Relaxed structures from a DFT study of a Si dangling bond (backed by three O) near the interface of nitrided SiO2 on Si(001)

They can include metastable forms and reference structures, such as a clean host or a free molecule. Learned potentials proposed many of the starting structures, and made any amorphous part.

A reaction's end (H5N9O79Si169), relaxed in HSE06:
262
Lattice="12.1738 0 0 0 12.1738 0 0.1774 0.0424 29.7856" pbc="T T T"
O 0.736 5.752 0.163
O 4.875 9.834 0.189
O 7.216 2.589 0.339
Si 10.7 11.731 0.345
Si 1.612 0.296 0.38
Si 8.763 3.046 0.577
Si 4.02 5.375 0.58
Si 10.766 7.88 0.619
Si 6.367 10.363 0.627
Si 5.78 1.913 0.683
O 1.285 3.399 0.669
Si 3.425 9.273 0.732
Si 8.495 6.989 0.753
Si 0.07 6.337 1.581
Si 9.793 1.259 1.754
Si 1.409 2.202 1.775
Si 10.942 9.881 1.821
Si 4.855 3.661 1.923
Si 8.612 4.959 1.909
Si 3.752 7.288 1.894
Si 7.35 8.64 1.919
Si 6.102 0.034 2.017
Si 2.421 10.933 1.97
Si 11.641 1.84 3.122
Si 10.559 5.439 3.108
Si 1.836 6.756 3.141
Si 8.026 0.613 3.23
Si 6.737 4.321 3.215
Si 3.08 2.966 3.27
Si 5.557 7.915 3.256
Si 9.166 9.286 3.256
Si 0.597 10.302 3.254
Si 4.237 11.64 3.31
Si 0.036 0.022 4.542
Si 7.379 2.472 4.545
Si 11.056 3.649 4.538
Si 2.43 4.883 4.498
Si 9.856 7.328 4.454
Si 6.147 6.104 4.613
Si 1.25 8.508 4.598
Si 4.897 9.759 4.577
Si 3.701 1.242 4.703
Si 8.578 11.026 4.672
Si 9.206 3.079 5.9
Si 0.663 4.277 5.924
Si 4.269 5.487 5.891
Si 8.027 6.722 5.876
Si 11.6 7.918 5.928
Si 3.087 9.133 5.936
Si 6.721 10.378 5.947
Si 1.836 0.618 5.965
Si 5.575 1.858 5.96
Si 10.429 11.611 5.969
Si 6.141 0.021 7.314
Si 9.805 1.267 7.293
Si 1.262 2.468 7.301
Si 4.916 3.689 7.283
Si 8.601 4.908 7.269
Si 0.046 6.101 7.284
Si 3.692 7.301 7.283
Si 7.374 8.533 7.261
Si 11.019 9.751 7.294
Si 2.473 10.955 7.294
Si 7.985 0.627 8.641
Si 6.752 4.314 8.625
Si 5.538 7.913 8.621
Si 9.182 9.149 8.64
Si 4.3 11.579 8.645
Si 11.618 1.869 8.661
Si 3.094 3.069 8.651
Si 10.408 5.514 8.651
Si 1.87 6.706 8.653
Si 0.669 10.335 8.662
Si 3.685 1.231 9.99
Si 7.368 2.469 9.962
Si 11.03 3.705 10.007
Si 2.506 4.901 10.027
Si 6.15 6.122 10.022
Si 9.787 7.334 10.02
Si 1.261 8.512 10.037
Si 4.902 9.734 9.987
Si 8.578 10.969 9.998
Si 0.063 12.186 9.979
Si 5.53 1.854 11.295
Si 9.192 3.096 11.319
Si 6.732 10.345 11.328
Si 10.425 11.568 11.33
Si 1.872 0.604 11.361
Si 0.682 4.288 11.38
Si 4.326 5.542 11.404
Si 7.972 6.72 11.396
Si 11.6 7.93 11.402
Si 3.087 9.125 11.389
Si 9.84 1.26 12.611
Si 6.083 12.183 12.628
Si 1.313 2.444 12.707
Si 4.988 3.676 12.674
Si 8.588 4.874 12.741
Si 7.341 8.555 12.739
Si 2.425 10.939 12.742
Si 12.216 6.095 12.753
Si 3.711 7.358 12.824
Si 10.999 9.777 12.754
Si 7.963 0.661 13.841
Si 11.648 1.815 14.028
Si 3.19 3.054 14.009
Si 4.272 11.556 14.029
Si 6.773 4.251 14.106
Si 10.416 5.42 14.122
Si 1.826 6.736 14.14
Si 9.162 9.183 14.088
Si 5.569 7.98 14.189
Si 0.614 10.354 14.185
Si 7.412 2.356 15.347
Si 8.534 11.133 15.29
Si 3.758 1.225 15.369
Si 2.522 4.842 15.355
Si 9.787 7.295 15.371
Si 12.19 0.053 15.514
Si 11.044 3.563 15.476
Si 6.166 6.051 15.486
Si 4.963 9.882 15.542
Si 1.181 8.527 15.591
Si 5.76 1.273 16.603
Si 1.866 0.916 16.727
Si 9.367 2.406 16.659
Si 0.88 3.863 16.694
Si 4.169 5.825 16.71
Si 7.927 6.979 16.719
Si 6.628 11.219 16.676
Si 10.119 12.178 16.677
Si 3.189 8.895 16.799
Si 11.375 8.087 16.876
H 10.793 9.458 16.927
O 3.71 7.363 17.007
O 7.237 8.487 17.01
O 1.392 2.401 17.261
H 5.586 1.832 17.97
O 0.72 4.879 17.953
O 2.327 12.149 17.991
O 9.028 3.208 18.093
O 4.229 5.172 18.205
N 9.971 11.35 18.228
N 7.196 10.806 18.336
N 3.013 9.492 18.441
O 0.422 10.47 18.382
Si 7.041 9.105 18.512
Si 1.96 10.799 18.814
Si 8.412 6.688 19.014
O 5.57 8.752 19.037
Si 8.482 11.671 19.078
Si 11.188 7.47 19.229
Si 11.2 10.579 19.196
O 8.201 1.097 19.274
O 8.132 8.279 19.4
Si 8.386 2.698 19.494
Si 0.839 5.226 19.524
O 7.157 5.836 19.547
Si 4.072 8.743 19.609
Si 3.811 5.594 19.72
N 9.952 6.209 19.664
O 0.426 6.792 19.701
O 6.912 3.287 19.871
O 3.72 7.195 19.934
N 10.963 9.02 20.041
O 2.341 4.989 20.062
O 11.883 4.349 20.281
O 1.979 11.046 20.409
O 11.344 11.703 20.376
Si 6.547 4.726 20.537
O 8.768 11.156 20.592
Si 10.368 4.801 20.693
O 4.949 4.921 20.658
N 9.391 3.306 20.785
O 4.034 9.614 20.979
Si 10.091 11.68 21.403
Si 2.912 10.579 21.642
Si 10.729 9.026 21.778
O 7.322 4.98 21.939
O 9.831 0.905 22.063
O 10.494 5.333 22.238
O 9.422 8.204 22.245
Si 9.309 2.401 22.297
O 3.476 11.935 22.309
O 10.479 10.507 22.412
O 12.03 8.487 22.578
O 2.148 9.72 22.762
O 7.851 2.225 23.024
O 5.838 0.513 23.079
O 10.381 3.005 23.327
Si 7.041 5.643 23.385
Si 10.985 4.483 23.532
O 5.444 5.544 23.47
O 7.445 7.202 23.536
Si 4.306 0.312 23.565
O 0.417 4.44 23.628
Si 0.929 9.121 23.613
Si 8.739 8.169 23.722
Si 6.982 1.227 23.979
O 2.893 5.254 24.012
O 3.843 1.758 24.165
O 8.373 9.644 24.315
O 7.778 4.772 24.536
O 7.906 0.068 24.571
Si 4.37 5.435 24.639
O 1.392 7.925 24.594
O 0.354 10.288 24.559
Si 1.572 4.652 24.725
H 9.667 7.541 24.657
O 4.171 11.39 24.748
O 10.352 5.028 24.909
O 10.271 11.437 25.091
O 6.178 1.959 25.222
Si 8.716 10.991 25.163
Si 4.623 2.458 25.434
O 4.659 4.078 25.474
O 4.526 6.784 25.514
O 1.887 3.312 25.56
Si 8.958 4.636 25.642
Si 11.645 10.912 25.743
O 1.104 5.668 25.866
O 5.353 9.388 25.918
Si 0.879 7.236 25.964
O 11.483 7.42 26.25
Si 4.356 10.656 26.158
O 9.044 3.147 26.271
Si 5.252 7.861 26.482
O 0.324 12.046 26.503
O 2.976 10.011 26.727
O 8.353 10.776 26.721
O 8.689 5.652 26.846
O 6.722 7.362 26.845
N 3.777 2.058 26.905
O 11.249 9.862 26.897
Si 2.289 2.938 27.084
O 1.673 7.807 27.233
O 9.202 8.188 27.263
Si 10.799 8.393 27.334
O 4.837 11.758 27.261
O 10.797 1.51 27.494
Si 8.138 7.002 27.505
Si 9.39 2.276 27.601
O 1.155 2.011 27.721
Si 2.854 8.747 27.74
Si 12.235 0.848 27.77
H 7.268 1.35 27.803
O 4.269 7.947 27.768
N 8.233 1.056 27.869
Si 4.206 0.861 28.059
O 2.328 4.233 28.079
Si 8.444 11.557 28.137
O 11.321 8.096 28.819
O 9.527 3.315 28.854
O 9.866 11.343 28.908
O 2.947 0.44 28.989
O 5.343 1.489 29.023
O 7.956 6.775 29.079
O 7.308 10.86 29.054
H 5.1 5.622 29.204
O 2.566 9.19 29.251
N 0.21 0.121 29.356
Si 2.08 4.688 29.632

A reaction's end (H5N9O79Si169), relaxed in HSE06:
262
Lattice="12.1738 0 0 0 12.1738 0 0.1774 0.0424 29.7856" pbc="T T T"
O 0.72 5.762 0.168
O 4.867 9.834 0.2
Si 1.619 0.314 0.396
O 7.208 2.634 0.374
Si 10.723 11.751 0.394
Si 8.764 3.07 0.612
Si 4.008 5.382 0.584
Si 10.755 7.899 0.598
Si 5.776 1.938 0.698
O 1.278 3.406 0.672
Si 8.484 7.001 0.724
Si 3.418 9.27 0.744
Si 6.352 10.365 0.659
Si 0.054 6.356 1.581
Si 9.793 1.277 1.779
Si 1.404 2.217 1.787
Si 10.949 9.881 1.836
Si 4.843 3.676 1.937
Si 8.603 4.989 1.919
Si 3.748 7.288 1.907
Si 7.345 8.636 1.923
Si 6.093 0.05 2.027
Si 2.42 10.938 1.974
Si 11.641 1.853 3.139
Si 10.553 5.457 3.114
Si 1.825 6.761 3.144
Si 8.022 0.619 3.24
Si 6.731 4.334 3.221
Si 3.073 2.976 3.282
Si 5.555 7.913 3.264
Si 9.164 9.284 3.259
Si 0.602 10.303 3.265
Si 4.232 11.645 3.318
Si 0.035 0.025 4.547
Si 7.374 2.479 4.548
Si 11.051 3.663 4.544
Si 2.421 4.89 4.505
Si 9.854 7.335 4.464
Si 6.142 6.107 4.626
Si 1.252 8.51 4.607
Si 4.896 9.761 4.579
Si 3.694 1.246 4.709
Si 8.574 11.025 4.673
Si 9.203 3.082 5.902
Si 0.658 4.281 5.931
Si 4.263 5.487 5.897
Si 8.025 6.722 5.883
Si 11.6 7.921 5.933
Si 3.089 9.131 5.939
Si 6.72 10.376 5.949
Si 1.833 0.617 5.97
Si 5.572 1.859 5.96
Si 10.427 11.609 5.969
Si 6.14 0.019 7.312
Si 9.803 1.266 7.29
Si 1.257 2.466 7.303
Si 4.912 3.687 7.284
Si 8.598 4.907 7.272
Si 0.043 6.103 7.289
Si 3.69 7.299 7.287
Si 7.372 8.531 7.263
Si 11.017 9.751 7.296
Si 2.472 10.952 7.294
Si 7.985 0.621 8.638
Si 3.091 3.063 8.65
Si 6.75 4.307 8.625
Si 5.538 7.907 8.621
Si 9.181 9.143 8.639
Si 4.302 11.572 8.642
Si 11.615 1.862 8.661
Si 10.406 5.51 8.653
Si 1.869 6.702 8.654
Si 0.67 10.33 8.661
Si 3.685 1.222 9.985
Si 7.368 2.46 9.959
Si 11.029 3.698 10.004
Si 2.505 4.894 10.024
Si 6.149 6.114 10.02
Si 9.784 7.327 10.019
Si 1.26 8.506 10.034
Si 4.902 9.726 9.983
Si 8.577 10.961 9.995
Si 0.061 12.178 9.976
Si 5.531 1.84 11.288
Si 9.193 3.084 11.315
Si 6.732 10.333 11.322
Si 10.425 11.553 11.327
Si 1.873 0.591 11.353
Si 0.682 4.278 11.376
Si 4.326 5.531 11.397
Si 7.971 6.709 11.393
Si 11.6 7.92 11.397
Si 3.087 9.114 11.383
Si 9.844 1.246 12.602
Si 6.084 12.169 12.62
Si 1.317 2.43 12.697
Si 4.989 3.662 12.664
Si 8.588 4.86 12.736
Si 12.215 6.085 12.745
Si 7.339 8.541 12.733
Si 2.424 10.926 12.733
Si 3.71 7.345 12.815
Si 10.998 9.761 12.752
Si 7.968 0.642 13.828
Si 11.657 1.792 14.015
Si 3.193 3.04 13.998
Si 4.271 11.54 14.019
Si 6.773 4.228 14.094
Si 10.417 5.405 14.114
Si 1.826 6.724 14.13
Si 9.161 9.158 14.084
Si 5.566 7.962 14.179
Si 0.618 10.336 14.178
Si 7.416 2.334 15.334
Si 2.519 4.827 15.34
Si 8.542 11.113 15.275
Si 3.764 1.21 15.355
Si 9.779 7.269 15.372
Si 12.202 0.033 15.506
Si 11.051 3.542 15.454
Si 6.159 6.027 15.468
Si 4.956 9.862 15.529
Si 1.184 8.509 15.586
Si 5.765 1.246 16.588
Si 9.383 2.374 16.627
Si 6.628 11.19 16.646
Si 1.88 0.899 16.72
Si 0.88 3.841 16.677
Si 4.162 5.813 16.69
Si 7.916 6.931 16.719
Si 10.131 12.154 16.663
Si 3.187 8.884 16.803
Si 11.379 8.059 16.863
H 10.814 9.437 16.933
O 3.708 7.349 17.001
O 7.228 8.443 16.992
O 1.397 2.384 17.25
O 0.71 4.858 17.933
H 5.587 1.796 17.956
O 2.36 12.141 17.984
O 9.059 3.173 18.062
O 4.224 5.153 18.182
N 9.986 11.33 18.217
N 7.197 10.766 18.296
N 3.019 9.476 18.45
O 0.446 10.496 18.411
Si 7.043 9.069 18.491
Si 1.989 10.804 18.83
Si 8.402 6.648 19.021
O 5.575 8.716 19.025
Si 8.478 11.629 19.04
O 8.199 1.054 19.225
Si 11.187 7.431 19.204
Si 11.207 10.558 19.198
Si 8.39 2.652 19.444
O 8.14 8.247 19.376
Si 0.832 5.192 19.507
O 7.165 5.817 19.626
N 9.954 6.159 19.633
Si 4.081 8.713 19.607
Si 3.803 5.562 19.698
O 0.419 6.755 19.694
O 6.903 3.242 19.764
O 3.726 7.163 19.93
O 2.334 4.957 20.039
N 10.979 8.988 20.001
O 11.883 4.303 20.261
O 2.045 11.075 20.423
O 11.3 11.639 20.424
Si 6.523 4.636 20.506
O 8.715 11.092 20.549
O 4.928 4.851 20.621
N 9.388 3.245 20.745
Si 10.361 4.745 20.659
O 4.062 9.584 20.979
Si 10.009 11.593 21.409
Si 2.989 10.599 21.648
Si 10.769 8.966 21.74
O 7.24 4.726 21.946
O 9.716 0.818 22.065
O 9.576 7.966 22.136
O 10.467 5.25 22.217
Si 9.293 2.352 22.264
O 3.623 11.942 22.291
O 10.353 10.396 22.408
O 12.136 8.564 22.512
O 2.231 9.788 22.809
O 7.835 2.276 23.002
O 5.938 0.473 23.261
O 10.414 2.91 23.273
Si 7.027 5.493 23.346
O 7.602 6.99 23.324
Si 10.975 4.399 23.504
O 5.429 5.538 23.467
Si 4.362 0.323 23.606
O 0.406 4.405 23.607
Si 0.979 9.177 23.605
Si 9.078 7.667 23.684
O 2.86 5.291 23.976
Si 7.015 1.374 24.078
O 3.873 1.779 24.165
O 8.089 10.03 24.343
O 0.378 10.339 24.542
O 7.724 4.671 24.562
Si 4.332 5.487 24.616
O 1.398 7.971 24.596
H 7.211 9.759 24.637
Si 1.554 4.663 24.701
O 4.128 11.405 24.777
O 8.049 0.45 24.858
O 10.319 4.943 24.872
O 10.293 11.453 25.057
O 6.16 2.142 25.25
Si 8.717 11.229 25.264
Si 4.586 2.535 25.446
O 4.566 4.156 25.506
O 4.5 6.861 25.454
O 1.877 3.333 25.553
Si 8.932 4.6 25.644
Si 11.657 10.93 25.732
O 1.075 5.688 25.826
Si 0.868 7.257 25.946
O 5.375 9.43 25.92
O 11.475 7.436 26.237
Si 4.343 10.682 26.185
O 9.031 3.139 26.325
Si 5.249 7.881 26.463
O 0.322 12.062 26.516
O 8.693 5.666 26.81
O 6.717 7.366 26.8
O 2.982 10.012 26.752
O 8.412 10.869 26.8
N 3.756 2.095 26.914
O 11.251 9.881 26.881
Si 2.262 2.966 27.086
O 1.679 7.796 27.223
O 9.186 8.215 27.246
Si 10.782 8.414 27.309
O 4.83 11.791 27.274
O 10.777 1.495 27.528
Si 8.138 7.015 27.469
O 1.131 2.035 27.72
Si 9.389 2.293 27.662
Si 2.852 8.733 27.747
Si 12.228 0.856 27.787
O 4.279 7.952 27.755
N 8.229 1.097 28.007
H 7.265 1.398 27.982
Si 4.203 0.903 28.067
O 2.294 4.263 28.077
Si 8.454 11.601 28.236
O 11.305 8.119 28.798
O 9.551 3.349 28.897
O 2.949 0.479 29.002
O 5.348 1.529 29.025
O 7.95 6.784 29.046
O 9.874 11.344 28.982
O 7.302 10.867 29.094
H 5.09 5.627 29.209
O 2.564 9.163 29.261
N 0.22 0.136 29.376
Si 2.064 4.7 29.637
